Relaxed point defects in BaAl2Te4 (P2/m)

Each is one defect in a periodic cell, named by the atoms that it adds and removes. Nearby atoms may have rearranged, and its site needn't be the most stable one. Unless it was free, the lattice is the bulk crystal's, which may come from another functional.

Te in place of one Ba atom (Al16Ba7Te33, charge +2), relaxed in r2SCAN+rVV10:
56
Lattice="11.7803 0 6.9257 11.8566 0 -6.8927 0.0382 12.0978 -6.9092" pbc="T T T"
Al 7.598 12.003 -10.94
Te 13.771 12.056 -10.546
Ba 11.858 9.078 -10.323
Te 12.786 6.081 -8.641
Te 8.854 8.055 -8.63
Al 10.306 6.052 -7.689
Te 15.884 12.045 -7.09
Te 11.825 2.045 -6.885
Ba 17.715 9 -6.896
Ba 5.883 9.065 -6.908
Te 11.73 10.119 -6.855
Te 19.616 12.09 -6.642
Al 13.407 12.088 -6.278
Al 13.333 6.003 -6.085
Te 14.839 3.991 -5.337
Te 18.702 5.897 -5.248
Te 6.882 6.038 -5.243
Te 14.765 8.031 -5.197
Te 10.838 6.02 -5.11
Te 3.004 8.006 -5.093
Al 4.417 5.932 -4.268
Al 16.203 5.977 -4.323
Te 17.648 2.091 -3.52
Ba 12.007 3.044 -3.474
Te 5.972 10.106 -3.475
Te 5.942 2.004 -3.355
Ba 11.834 9.061 -3.442
Te 17.72 10.06 -3.447
Te 9.998 0.08 -3.257
Te 9.938 12.084 -3.239
Al 16.19 0.022 -2.825
Al 16.108 12.027 -2.784
Al 19.234 6.014 -2.656
Al 7.423 6.115 -2.708
Te 8.848 4.036 -1.782
Te 20.677 4.028 -1.689
Te 5.014 5.748 -1.656
Te 12.726 6.024 -1.694
Te 16.726 6.082 -1.743
Te 8.858 8.064 -1.699
Al 10.283 6.124 -0.67
Al 22.073 0.002 -0.573
Al 10.302 0.133 -0.645
Te 6.396 2.863 -0.585
Te 4.108 0.192 -0.188
Ba 17.682 3.076 -0.12
Te 11.89 2.088 0.006
Te 11.882 10.094 0.001
Te 7.775 0.255 0.221
Al 1.581 0.068 0.63
Al 13.326 6.018 0.871
Te 14.76 3.961 1.716
Te 10.839 6.038 1.843
Al 7.424 0.132 2.951
Te 13.651 -0.001 3.274
Ba 11.79 3.03 3.504

Te in place of one Ba atom (Al16Ba7Te33, charge -2), relaxed in r2SCAN+rVV10:
56
Lattice="11.7803 0 6.9257 11.8566 0 -6.8927 0.0382 12.0978 -6.9092" pbc="T T T"
Ba 11.989 8.953 -10.306
Te 10.074 11.691 -9.977
Al 16.188 12.087 -9.708
Te 8.955 8.031 -8.662
Te 12.883 5.982 -8.625
Al 10.398 6.073 -7.664
Al 10.377 12.041 -7.441
Ba 5.966 9.141 -6.995
Te 4.038 12.065 -7.029
Te 11.917 2.028 -6.883
Ba 17.809 9.149 -6.767
Te 11.953 10.017 -6.813
Al 13.407 6.04 -6.029
Te 2.965 8.082 -5.301
Te 18.778 6.011 -5.212
Te 6.867 6.234 -5.201
Te 14.772 4.008 -5.092
Te 10.947 6.186 -5.132
Te 14.885 8.053 -5.117
Te 9.222 2.965 -4.43
Al 16.275 5.976 -4.265
Al 4.381 6.122 -4.274
Al 7.807 0.553 -3.977
Te 13.715 12.04 -3.594
Te 13.68 0.033 -3.519
Ba 11.913 9.04 -3.374
Te 5.94 10.064 -3.412
Te 17.935 10.281 -3.409
Te 17.77 2.019 -3.343
Te 5.707 2.076 -3.327
Te 9.974 12.045 -3.215
Al 16.158 12.033 -2.745
Al 19.325 6.008 -2.631
Al 7.342 6.216 -2.647
Te 8.749 4.058 -1.9
Te 12.871 5.912 -1.86
Te 20.782 4.025 -1.686
Te 16.85 6.007 -1.693
Te 4.898 6.166 -1.684
Te 8.92 8.048 -1.629
Al 10.455 5.997 -0.949
Al 22.137 0.036 -0.58
Te 15.897 0.058 -0.146
Te 11.849 2.005 0.021
Ba 5.811 3.007 0.064
Te 11.817 10.066 0.069
Ba 17.92 3.068 0.186
Te 7.834 0.032 0.286
Te 19.689 0.004 0.317
Al 13.411 0.012 0.674
Al 13.35 6.029 0.704
Al 1.538 0.002 0.769
Te 14.8 4.07 1.714
Te 10.861 5.94 1.654
Al 7.464 0.002 2.906
Ba 11.858 2.974 3.467

Te in place of one Ba atom (Al16Ba7Te33, charge -4), relaxed in r2SCAN+rVV10:
56
Lattice="11.7803 0 6.9257 11.8566 0 -6.8927 0.0382 12.0978 -6.9092" pbc="T T T"
Al 7.495 11.989 -10.905
Ba 12.04 9.292 -10.289
Al 15.924 11.691 -10.136
Te 9.912 11.988 -10.138
Te 12.84 6.08 -8.658
Te 8.949 8.118 -8.661
Al 10.373 6.122 -7.678
Te 15.824 11.993 -7.244
Te 11.83 2.083 -7.132
Te 4.036 12.071 -7.021
Ba 6.018 9.035 -6.867
Ba 17.762 9.122 -6.934
Te 11.834 10.041 -6.836
Te 7.833 12.082 -6.701
Te 19.659 12.07 -6.637
Al 13.44 12.068 -6.231
Al 13.363 6.007 -6.058
Te 14.878 4.074 -5.167
Te 6.919 5.931 -5.167
Te 18.828 6.147 -5.212
Te 14.806 8.074 -5.209
Te 10.887 6.098 -5.146
Te 3.063 8.137 -5.12
Al 16.305 6.066 -4.352
Al 4.447 6.065 -4.25
Al 7.498 11.982 -4.061
Te 13.408 0.732 -3.578
Te 11.716 2.982 -3.59
Te 13.693 12.061 -3.591
Te 17.684 1.812 -3.462
Te 6.248 9.803 -3.479
Te 5.9 1.964 -3.44
Ba 11.872 9.017 -3.386
Te 17.63 10.011 -3.409
Te 9.97 12.039 -3.271
Al 16.132 12.072 -2.736
Al 7.466 6.015 -2.555
Al 19.302 6.098 -2.636
Te 8.872 4.017 -1.667
Te 20.688 4.086 -1.682
Te 16.815 6.049 -1.736
Te 4.944 6.068 -1.679
Te 12.864 6.051 -1.712
Te 8.946 8.018 -1.653
Al 10.395 5.976 -0.786
Al 10.277 0 -0.631
Al 22.11 0.023 -0.634
Ba 17.631 2.9 -0.08
Te 11.844 1.971 0.061
Ba 5.946 3.036 0.065
Te 11.865 10.127 0.071
Al 1.482 0.19 0.735
Al 13.353 6.188 0.814
Te 14.755 4.102 1.729
Te 10.901 6.156 1.814
Ba 11.764 3.028 3.379

Te in place of one Ba atom (Al16Ba7Te33, charge +1, atomic moments summing to 0.6 μB), relaxed in r2SCAN+rVV10:
56
Lattice="11.7803 0 6.9257 11.8566 0 -6.8927 0.0382 12.0978 -6.9092" pbc="T T T"
Te 13.729 12.074 -10.623
Ba 11.81 9.054 -10.38
Al 16.197 12.096 -9.845
Te 12.774 6.043 -8.645
Te 8.847 8.062 -8.598
Al 10.306 6.051 -7.684
Al 22.1 12.051 -7.562
Ba 5.813 9.089 -7.003
Te 11.826 1.987 -6.934
Ba 17.702 9.061 -6.943
Te 11.813 10.105 -6.929
Te 19.629 12.074 -6.746
Al 1.616 12.066 -6.374
Al 13.333 5.956 -6.079
Te 14.81 3.935 -5.318
Te 18.692 6 -5.189
Te 6.862 6.087 -5.19
Te 14.773 7.993 -5.166
Te 2.92 8.059 -5.2
Te 10.826 6.013 -5.116
Al 16.127 5.917 -4.277
Al 4.368 6.074 -4.223
Al 7.468 0.022 -4.132
Te 17.794 2.056 -3.489
Ba 11.889 3.006 -3.492
Ba 11.834 9.038 -3.459
Te 5.94 10.082 -3.528
Te 17.745 10.066 -3.5
Te 5.967 2.035 -3.428
Te 9.948 0.005 -3.315
Te 9.984 12.063 -3.313
Al 19.239 6.009 -2.576
Al 7.277 6.069 -2.605
Te 20.683 4.013 -1.691
Te 4.857 5.977 -1.654
Te 12.754 6.011 -1.747
Te 16.727 6.023 -1.715
Te 8.833 8.024 -1.704
Te 8.768 4.031 -1.645
Al 10.305 6.08 -0.757
Al 10.254 0.047 -0.688
Te 15.844 0.023 -0.289
Te 4.054 0.079 -0.232
Te 11.817 2.059 -0.029
Te 11.8 10.031 -0.028
Te 7.74 0.212 0.144
Ba 17.745 3.04 0.058
Al 13.377 0.028 0.603
Te 7.336 3.213 0.754
Al 13.298 6.018 0.826
Te 14.748 4.029 1.742
Te 10.801 6.037 1.792
Al 7.477 0.008 2.82
Te 13.69 0.007 3.231
Ba 11.774 3.022 3.45
Al 16.166 0.026 4.089

Te in place of one Ba atom (Al16Ba7Te33, charge -1, atomic moments summing to 0.6 μB), relaxed in r2SCAN+rVV10:
56
Lattice="11.7803 0 6.9257 11.8566 0 -6.8927 0.0382 12.0978 -6.9092" pbc="T T T"
Al 7.549 12.056 -10.89
Ba 11.966 9.051 -10.299
Te 9.987 11.934 -10.061
Al 16.172 12.09 -9.708
Te 8.924 8.1 -8.682
Te 12.866 6.027 -8.649
Al 10.376 6.126 -7.719
Al 22.096 12.079 -7.455
Ba 5.966 9.095 -6.897
Ba 17.767 9.062 -6.856
Te 11.771 2.05 -6.774
Te 11.881 10.073 -6.821
Te 19.639 12.042 -6.608
Al 13.382 6.014 -6.057
Te 18.753 6.032 -5.207
Te 6.927 6.083 -5.212
Te 10.897 6.233 -5.172
Te 14.831 8.043 -5.18
Te 3.004 8.074 -5.205
Te 14.756 4.003 -5.108
Te 10.256 3.029 -4.264
Al 16.239 5.99 -4.277
Al 4.431 6.06 -4.284
Te 13.656 0.093 -3.507
Te 5.952 2.005 -3.395
Te 17.743 2.019 -3.376
Ba 11.926 9.07 -3.37
Te 5.93 10.074 -3.412
Te 17.686 10.068 -3.392
Te 9.967 12.084 -3.19
Al 7.458 6.078 -2.65
Al 19.291 6.059 -2.636
Te 8.929 4.024 -1.788
Te 12.873 5.979 -1.814
Te 20.737 4.075 -1.683
Te 4.977 6.05 -1.71
Te 16.819 6.036 -1.697
Te 8.924 8.038 -1.684
Al 10.449 6.028 -0.871
Al 10.289 0.012 -0.539
Te 3.989 0.03 -0.147
Te 15.858 0.001 -0.15
Te 11.828 2.05 -0.012
Ba 5.866 3.032 0.043
Ba 17.821 3.024 0.079
Te 11.844 10.095 0.072
Te 7.798 0.022 0.277
Al 13.369 0.053 0.663
Al 13.364 6.065 0.743
Al 1.538 0.038 0.796
Te 14.796 4.05 1.707
Te 10.885 6.059 1.723
Al 7.461 0.007 2.908
Te 13.668 0.037 3.313
Ba 11.79 3.05 3.437
Al 16.116 0.015 4.139

Te in place of one Ba atom (Al16Ba7Te33, charge -3, atomic moments summing to 0.6 μB), loosely relaxed in r2SCAN+rVV10:
56
Lattice="11.7803 0 6.9257 11.8566 0 -6.8927 0.0382 12.0978 -6.9092" pbc="T T T"
Ba 11.971 9.016 -10.28
Te 10.071 11.813 -10.012
Al 16.194 12.078 -9.723
Te 12.89 6.01 -8.603
Te 8.964 8.056 -8.612
Al 10.401 6.065 -7.651
Al 10.369 12.071 -7.465
Ba 5.974 9.125 -6.99
Te 4.078 12.059 -7.035
Te 11.96 1.995 -6.933
Ba 17.777 9.089 -6.781
Te 11.926 10.029 -6.813
Te 19.696 11.969 -6.694
Al 1.611 12.081 -6.179
Al 13.398 6.028 -6.007
Te 18.761 6.044 -5.182
Te 6.883 6.227 -5.151
Te 2.988 8.113 -5.24
Te 14.793 4.013 -5.078
Te 10.938 6.119 -5.111
Te 14.851 8.055 -5.09
Te 9.023 2.922 -4.872
Al 4.408 6.127 -4.25
Al 16.268 5.998 -4.238
Al 7.832 0.65 -4.133
Al 7.52 12.087 -4.013
Te 13.729 12.017 -3.587
Te 13.69 0.069 -3.547
Te 17.776 2.006 -3.375
Ba 11.873 9.013 -3.368
Te 5.948 10.062 -3.421
Te 17.925 10.228 -3.419
Te 5.706 2.062 -3.347
Te 9.997 12.05 -3.242
Al 16.19 12.007 -2.754
Al 7.43 6.085 -2.577
Al 19.319 6.056 -2.618
Te 12.794 5.954 -1.772
Te 8.838 4.048 -1.693
Te 20.776 4.054 -1.746
Te 16.845 6.019 -1.666
Te 4.932 6.121 -1.67
Te 8.896 8.064 -1.628
Al 10.353 6.007 -0.801
Al 22.132 0.022 -0.596
Te 15.889 0.019 -0.158
Te 11.871 2.008 0.028
Ba 5.879 3.024 0.047
Ba 17.9 3.036 0.136
Te 11.827 10.058 0.066
Te 7.834 0.02 0.272
Al 13.41 0.003 0.69
Al 13.334 6.087 0.766
Te 14.793 4.104 1.721
Te 10.88 6.032 1.787
Ba 11.875 2.986 3.466

Te in place of one Al atom (Al15Ba8Te33, charge +3), loosely relaxed in r2SCAN+rVV10:
56
Lattice="11.7803 0 6.9257 11.8566 0 -6.8927 0.0382 12.0978 -6.9092" pbc="T T T"
Al 7.433 12.031 -11.069
Ba 11.835 9.177 -10.43
Te 9.881 12.056 -10.18
Al 16.088 12.089 -9.668
Te 12.688 6.06 -8.905
Te 8.888 8.12 -8.658
Al 10.216 6.052 -7.839
Al 10.293 12.055 -7.545
Te 15.88 12.079 -7.053
Ba 17.857 9.087 -6.973
Te 11.865 2.083 -6.909
Ba 5.944 9.066 -6.855
Te 11.862 10.018 -6.902
Te 7.798 12.077 -6.764
Al 13.398 12.068 -6.279
Te 13.492 6.013 -6.143
Te 18.868 6.046 -5.194
Te 10.811 6.052 -5.236
Te 3.022 8.079 -5.16
Te 7.027 6.065 -5.109
Te 15.179 3.799 -4.865
Te 15.105 8.196 -4.916
Al 4.448 6.054 -4.254
Al 16.49 6.029 -4.142
Te 13.625 0.034 -3.633
Te 13.626 12.057 -3.632
Te 5.874 1.938 -3.46
Te 17.484 9.946 -3.458
Te 5.881 10.163 -3.451
Te 17.464 2.16 -3.449
Ba 11.8 3.001 -3.435
Ba 11.78 9.097 -3.435
Al 16.059 12.095 -2.77
Al 19.298 6.052 -2.608
Al 7.472 6.057 -2.532
Te 8.947 4.048 -1.65
Te 20.671 3.983 -1.735
Te 4.938 6.048 -1.666
Te 12.831 6.056 -1.746
Te 16.844 6.049 -1.587
Te 8.938 8.063 -1.632
Al 10.392 6.052 -0.754
Al 22.063 0.049 -0.609
Te 4.024 0.028 -0.167
Ba 6.019 3.011 -0.108
Te 11.808 1.99 -0.028
Te 11.807 10.115 -0.034
Ba 17.737 3.042 0.082
Te 19.57 0.02 0.17
Al 1.544 0.033 0.612
Al 13.426 6.054 0.817
Te 14.808 4.028 1.759
Te 10.982 6.05 1.899
Al 7.363 0.053 2.732
Ba 11.77 2.929 3.398
Te 9.799 0.061 3.644

Ba in place of one Te atom (Al16Ba9Te31, charge +2), loosely relaxed in r2SCAN+rVV10:
56
Lattice="11.7803 0 6.9257 11.8566 0 -6.8927 0.0382 12.0978 -6.9092" pbc="T T T"
Al 7.569 12.093 -10.887
Ba 11.857 9.071 -10.242
Al 16.211 12.078 -9.679
Te 12.837 6.028 -8.514
Te 8.895 7.996 -8.526
Al 10.336 5.999 -7.557
Al 10.316 12.064 -7.483
Al 22.099 12.086 -7.441
Te 11.865 2.062 -6.874
Ba 5.872 9.007 -6.884
Ba 17.797 9.104 -6.83
Te 11.889 10.078 -6.826
Te 7.865 11.933 -6.599
Al 1.607 12.092 -6.232
Al 13.631 6.003 -5.867
Te 6.85 6.021 -5.181
Te 14.812 8.28 -5.173
Te 18.593 6.052 -5.149
Te 2.944 8.08 -5.073
Te 11.04 6.025 -5.035
Al 15.972 6.013 -4.412
Al 4.384 6.059 -4.208
Al 7.472 12.03 -3.965
Te 13.72 0.031 -3.599
Te 17.744 2.006 -3.367
Ba 11.961 3.07 -3.438
Ba 11.875 9.075 -3.387
Te 5.874 10.027 -3.402
Te 17.789 10.061 -3.362
Te 5.947 2.042 -3.338
Te 9.989 0.034 -3.197
Te 9.938 12.046 -3.17
Al 16.205 12.045 -2.81
Al 7.489 6.022 -2.646
Al 19.162 6.032 -2.572
Te 8.989 4.04 -1.779
Te 16.625 5.993 -1.787
Te 8.855 8.078 -1.75
Ba 2.917 3.132 -1.687
Te 12.829 6.075 -1.672
Te 5.008 6.002 -1.618
Te 20.598 4.037 -1.549
Al 10.322 6.108 -0.821
Te 15.852 0.022 -0.136
Te 4.074 0.123 -0.147
Te 11.817 2.036 -0.014
Ba 17.621 3.051 0.068
Te 11.826 10.083 0.081
Ba 6.442 2.967 0.238
Te 19.601 0.073 0.316
Al 13.385 0.032 0.674
Al 13.23 6.127 0.912
Te 14.644 4.057 1.806
Te 10.715 6.177 1.774
Te 13.67 0.136 3.335
Ba 11.303 3.095 3.259

Ba in place of one Te atom (Al16Ba9Te31, charge +4), loosely relaxed in r2SCAN+rVV10:
56
Lattice="11.7803 0 6.9257 11.8566 0 -6.8927 0.0382 12.0978 -6.9092" pbc="T T T"
Al 7.572 11.969 -10.962
Ba 11.845 9.058 -10.346
Te 9.997 12.022 -10.122
Al 16.184 12.065 -9.677
Te 12.754 6.032 -8.692
Te 8.931 8.053 -8.499
Al 10.249 5.969 -7.638
Al 10.256 11.938 -7.514
Al 22.133 12.061 -7.459
Ba 17.841 9.107 -6.954
Te 15.929 12.057 -7.034
Te 11.87 2.059 -6.901
Ba 5.932 9.019 -6.757
Te 11.939 9.922 -6.825
Te 7.845 11.941 -6.593
Al 12.84 7.137 -6.368
Al 13.497 11.995 -6.204
Al 1.607 12.09 -6.207
Te 14.809 8.306 -5.174
Te 6.842 5.965 -5.141
Te 10.864 6.091 -5.078
Te 18.815 6.207 -5.087
Te 2.959 8.031 -5.077
Al 4.375 6.004 -4.193
Al 16.718 7.13 -3.895
Al 7.444 12.024 -3.948
Te 13.69 0.035 -3.574
Ba 11.877 3.033 -3.463
Te 5.852 10.018 -3.405
Te 5.958 1.86 -3.307
Te 17.72 1.999 -3.34
Ba 11.824 9.077 -3.261
Te 17.73 9.903 -3.336
Te 9.915 12.003 -3.18
Al 16.149 11.927 -2.749
Al 7.473 5.956 -2.616
Al 19.279 6.049 -2.479
Ba 2.905 3.072 -1.782
Te 8.989 3.98 -1.755
Te 12.848 6.014 -1.724
Te 8.847 8.014 -1.74
Te 20.603 3.969 -1.58
Te 4.982 5.928 -1.575
Te 16.742 6.07 -1.585
Al 10.348 6.055 -0.834
Te 4.068 0.123 -0.115
Te 11.848 1.821 -0.063
Ba 17.66 2.973 0.129
Te 11.851 10.07 0.088
Te 19.622 0.011 0.275
Ba 6.443 3.004 0.291
Al 13.257 6.094 0.865
Te 10.759 6.126 1.747
Te 14.646 4.004 1.763
Ba 11.268 2.998 3.145
Te 13.644 0.042 3.354

Ba in place of one Te atom (Al16Ba9Te31, charge -2), loosely relaxed in r2SCAN+rVV10:
56
Lattice="11.7803 0 6.9257 11.8566 0 -6.8927 0.0382 12.0978 -6.9092" pbc="T T T"
Ba 11.921 9.142 -10.302
Te 8.89 8.103 -8.633
Te 12.712 6.051 -8.545
Al 10.246 6.081 -7.613
Al 10.455 12.076 -7.472
Ba 5.911 8.956 -6.96
Te 11.262 2.321 -6.795
Ba 17.636 9.019 -6.828
Te 12.059 10.099 -6.837
Te 7.999 11.911 -6.653
Te 19.579 12.035 -6.607
Al 13.22 5.707 -5.731
Te 18.877 6.144 -5.276
Te 6.831 6.022 -5.156
Te 14.792 7.799 -5.151
Te 2.986 8.052 -5.101
Te 10.603 6.252 -5.039
Al 16.13 5.37 -4.697
Al 4.376 6.009 -4.183
Al 7.538 0.002 -3.988
Al 7.505 12.015 -4.031
Te 13.727 0.159 -3.796
Ba 11.907 3.178 -3.536
Te 17.802 1.98 -3.383
Te 6.021 2.088 -3.368
Ba 11.958 9.085 -3.415
Te 5.864 10.043 -3.432
Te 17.729 10.088 -3.431
Te 10.018 0.055 -3.199
Te 9.956 12.05 -3.189
Al 16.114 0.012 -2.85
Al 19.14 6.13 -2.706
Al 7.472 6.043 -2.61
Te 16.667 5.914 -1.882
Te 9.014 4.08 -1.751
Te 20.53 4.146 -1.694
Te 12.83 6.097 -1.679
Te 8.833 8.108 -1.7
Te 4.98 5.928 -1.618
Al 10.333 6.15 -0.778
Al 22.016 0.021 -0.514
Ba 2.639 3.16 -0.545
Te 15.879 0.047 -0.195
Te 4.431 0.002 -0.066
Te 11.89 2.077 0.043
Ba 17.69 3.059 0.038
Te 11.805 10.116 0.033
Ba 6.438 2.976 0.223
Al 1.616 0.185 0.27
Al 13.467 0.09 0.794
Al 13.307 6.054 0.907
Te 10.818 6.158 1.792
Te 14.686 4.001 1.874
Ba 11.47 3.118 3.438
Te 13.731 0.182 3.493
Al 16.268 0.056 4.245

Ba in place of one Te atom (Al16Ba9Te31, charge -4), relaxed in r2SCAN+rVV10:
56
Lattice="11.7803 0 6.9257 11.8566 0 -6.8927 0.0382 12.0978 -6.9092" pbc="T T T"
Ba 11.738 8.866 -10.346
Te 13.698 11.506 -10.156
Te 12.741 5.9 -8.528
Te 8.915 8.04 -8.5
Al 10.252 5.906 -7.61
Al 10.42 12.016 -7.624
Te 11.314 2.458 -6.958
Ba 17.677 9.101 -6.947
Ba 5.992 9.084 -6.844
Te 11.963 10.034 -6.828
Te 8.042 11.893 -6.731
Al 13.474 12.078 -6.144
Al 13.548 0.289 -5.831
Al 13.271 5.787 -5.654
Te 18.925 6.307 -5.295
Te 6.853 5.971 -5.2
Te 14.743 8.017 -5.225
Te 2.991 7.984 -5.105
Te 10.62 6.142 -5.034
Al 16.126 5.641 -4.712
Al 4.405 5.953 -4.211
Al 7.563 0.074 -4.087
Te 16.075 2.55 -3.555
Ba 12.32 2.85 -3.597
Te 17.844 10.099 -3.491
Te 10.072 0.001 -3.355
Te 6.013 2.096 -3.401
Ba 11.958 9.08 -3.371
Te 6.022 10.407 -3.417
Te 10.071 11.95 -3.232
Al 16.047 0.079 -2.685
Al 19.13 6.233 -2.729
Al 7.503 5.932 -2.647
Te 20.462 4.118 -1.906
Te 16.663 6.254 -1.898
Te 9.013 3.941 -1.801
Te 12.857 6.015 -1.747
Te 8.873 8.016 -1.731
Te 5.015 5.885 -1.643
Al 10.347 5.999 -0.882
Al 22.138 0.116 -0.608
Ba 17.519 3.126 -0.296
Te 4.283 0.001 -0.152
Ba 2.816 3.182 -0.197
Te 15.916 0.03 0.007
Te 11.9 1.986 -0.026
Te 11.973 10.305 0.113
Te 19.618 0.044 0.195
Ba 6.591 2.917 0.677
Al 13.357 5.991 0.837
Te 10.841 5.964 1.686
Te 14.72 3.949 1.812
Al 7.543 0.563 2.914
Te 13.781 0.063 3.422
Ba 11.578 2.984 3.44
Al 16.304 0.026 4.156

Ba in place of one Te atom (Al16Ba9Te31, charge +3, atomic moments summing to 0.3 μB), loosely relaxed in r2SCAN+rVV10:
56
Lattice="11.7803 0 6.9257 11.8566 0 -6.8927 0.0382 12.0978 -6.9092" pbc="T T T"
Al 7.561 12.062 -10.892
Ba 11.849 9.099 -10.274
Al 16.202 12.076 -9.676
Te 12.786 6.031 -8.61
Te 8.901 8.033 -8.516
Al 10.295 6.003 -7.593
Al 10.324 12.047 -7.483
Al 22.113 12.085 -7.443
Te 15.892 12.08 -7.041
Te 11.873 2.071 -6.89
Ba 17.833 9.12 -6.872
Ba 5.889 9.052 -6.836
Te 11.898 10.053 -6.821
Te 7.879 11.943 -6.592
Al 13.382 6.146 -6.03
Te 6.839 6.018 -5.169
Te 14.793 8.186 -5.199
Te 18.708 6.085 -5.119
Te 2.942 8.071 -5.073
Te 10.946 6.045 -5.049
Al 4.374 6.05 -4.202
Al 16.27 6.304 -4.204
Al 7.461 12.035 -3.959
Te 13.713 0.047 -3.598
Te 17.732 2.011 -3.356
Ba 11.901 3.046 -3.447
Ba 11.839 9.086 -3.36
Te 5.869 10.028 -3.403
Te 17.77 10.03 -3.364
Te 5.955 2.015 -3.322
Te 9.975 0.014 -3.195
Te 9.926 12.04 -3.166
Al 16.199 12.024 -2.811
Al 7.473 6.003 -2.635
Al 19.221 6.04 -2.514
Ba 2.903 3.102 -1.754
Te 8.981 4.027 -1.769
Te 16.679 6.016 -1.668
Te 12.831 6.06 -1.698
Te 8.848 8.056 -1.743
Te 4.988 5.973 -1.599
Te 20.606 4.012 -1.549
Al 10.329 6.089 -0.822
Te 4.072 0.135 -0.153
Te 11.831 2.019 -0.037
Ba 17.65 3.001 0.107
Te 11.839 10.085 0.079
Ba 6.446 2.955 0.24
Te 19.617 0.053 0.318
Al 1.573 0.002 0.679
Al 13.388 0.017 0.668
Al 13.24 6.124 0.891
Te 14.642 4.049 1.788
Te 10.733 6.17 1.769
Ba 11.288 3.058 3.217
Te 13.665 0.106 3.328

Ba in place of one Te atom (Al16Ba9Te31, charge +1, atomic moments summing to 0.4 μB), loosely relaxed in r2SCAN+rVV10:
56
Lattice="11.7803 0 6.9257 11.8566 0 -6.8927 0.0382 12.0978 -6.9092" pbc="T T T"
Ba 11.817 9.082 -10.28
Al 16.204 12.081 -9.675
Te 12.718 6.048 -8.707
Te 8.897 8.044 -8.497
Al 10.335 6.021 -7.589
Al 10.32 12.079 -7.487
Al 22.086 12.076 -7.456
Te 11.818 2.059 -6.871
Ba 5.879 9.032 -6.869
Ba 17.759 9.052 -6.79
Te 11.898 10.087 -6.842
Te 7.862 11.998 -6.602
Al 13.645 5.691 -5.999
Te 6.864 6.043 -5.16
Te 14.796 8.017 -5.234
Te 11.011 6.011 -5.086
Te 18.699 6.089 -5.089
Te 2.944 8.083 -5.069
Al 16.029 5.794 -4.331
Al 4.399 6.07 -4.2
Al 7.51 0.013 -3.971
Al 7.472 12.045 -3.962
Te 13.71 0.044 -3.597
Ba 12 3.125 -3.478
Ba 11.918 9.017 -3.445
Te 5.884 10.037 -3.379
Te 17.745 10.091 -3.357
Te 17.736 2.009 -3.349
Te 5.94 2.072 -3.33
Te 9.974 0.059 -3.2
Te 9.943 12.024 -3.185
Al 16.186 12.095 -2.8
Al 7.507 6.03 -2.634
Al 19.18 6.067 -2.519
Te 8.995 4.031 -1.782
Te 12.855 6.071 -1.671
Te 16.692 6.055 -1.671
Te 8.872 8.088 -1.747
Ba 2.858 3.242 -1.575
Te 5.021 6.017 -1.608
Te 20.595 4.043 -1.541
Al 10.335 6.102 -0.841
Te 15.853 0.015 -0.13
Te 4.064 0.167 -0.14
Te 11.831 2.049 -0.029
Ba 17.64 3.067 0.084
Te 11.847 10.092 0.052
Te 19.587 0.042 0.319
Ba 6.403 3.058 0.282
Al 1.557 0.022 0.675
Al 13.385 0.041 0.679
Al 13.243 6.115 0.918
Te 10.721 6.178 1.742
Te 14.669 4.056 1.83
Ba 11.288 3.112 3.25
Te 13.657 0.145 3.339

Ba in place of one Te atom (Al16Ba9Te31, charge -1, atomic moments summing to 0.4 μB), relaxed in r2SCAN+rVV10:
56
Lattice="11.7803 0 6.9257 11.8566 0 -6.8927 0.0382 12.0978 -6.9092" pbc="T T T"
Ba 11.811 9.098 -10.289
Te 12.683 6.093 -8.656
Te 8.862 8.1 -8.546
Al 10.278 6.089 -7.603
Al 22.071 12.03 -7.479
Al 10.309 12.076 -7.481
Te 11.751 2.032 -6.875
Ba 5.831 8.97 -6.935
Te 11.931 10.097 -6.85
Ba 17.68 9.053 -6.774
Te 7.849 11.96 -6.609
Al 13.338 5.586 -5.92
Te 6.878 6.089 -5.175
Te 18.949 6.229 -5.176
Te 14.798 7.744 -5.197
Te 10.709 6.125 -5.055
Te 2.941 8.094 -5.085
Al 16.19 5.402 -4.623
Al 4.42 6.1 -4.196
Al 7.486 0.029 -3.968
Al 7.48 12.005 -3.971
Te 13.703 0.089 -3.581
Ba 11.944 3.185 -3.536
Ba 11.994 9 -3.469
Te 5.848 10.022 -3.394
Te 17.694 10.105 -3.385
Te 17.808 1.984 -3.314
Te 5.967 2.099 -3.264
Te 9.963 0.081 -3.205
Te 9.957 11.985 -3.211
Al 16.174 0.002 -2.764
Al 7.535 6.089 -2.644
Al 19.184 6.094 -2.608
Te 8.999 4.08 -1.789
Te 16.715 5.969 -1.789
Te 12.882 6.069 -1.673
Te 8.91 8.13 -1.713
Te 20.607 4.085 -1.582
Te 5.054 6.084 -1.639
Ba 2.875 3.297 -1.343
Al 10.36 6.117 -0.817
Te 4.04 0.132 -0.119
Te 15.835 0.062 -0.124
Te 11.792 2.063 -0.007
Te 11.867 10.07 0.04
Ba 17.677 3.111 0.094
Te 19.577 0.021 0.317
Ba 6.435 3.113 0.34
Al 1.535 0.03 0.688
Al 13.369 0.078 0.7
Al 13.297 6.077 0.921
Te 10.801 6.144 1.757
Te 14.698 4.054 1.919
Te 13.66 0.142 3.366
Ba 11.426 3.095 3.361
Al 16.15 0.042 4.143
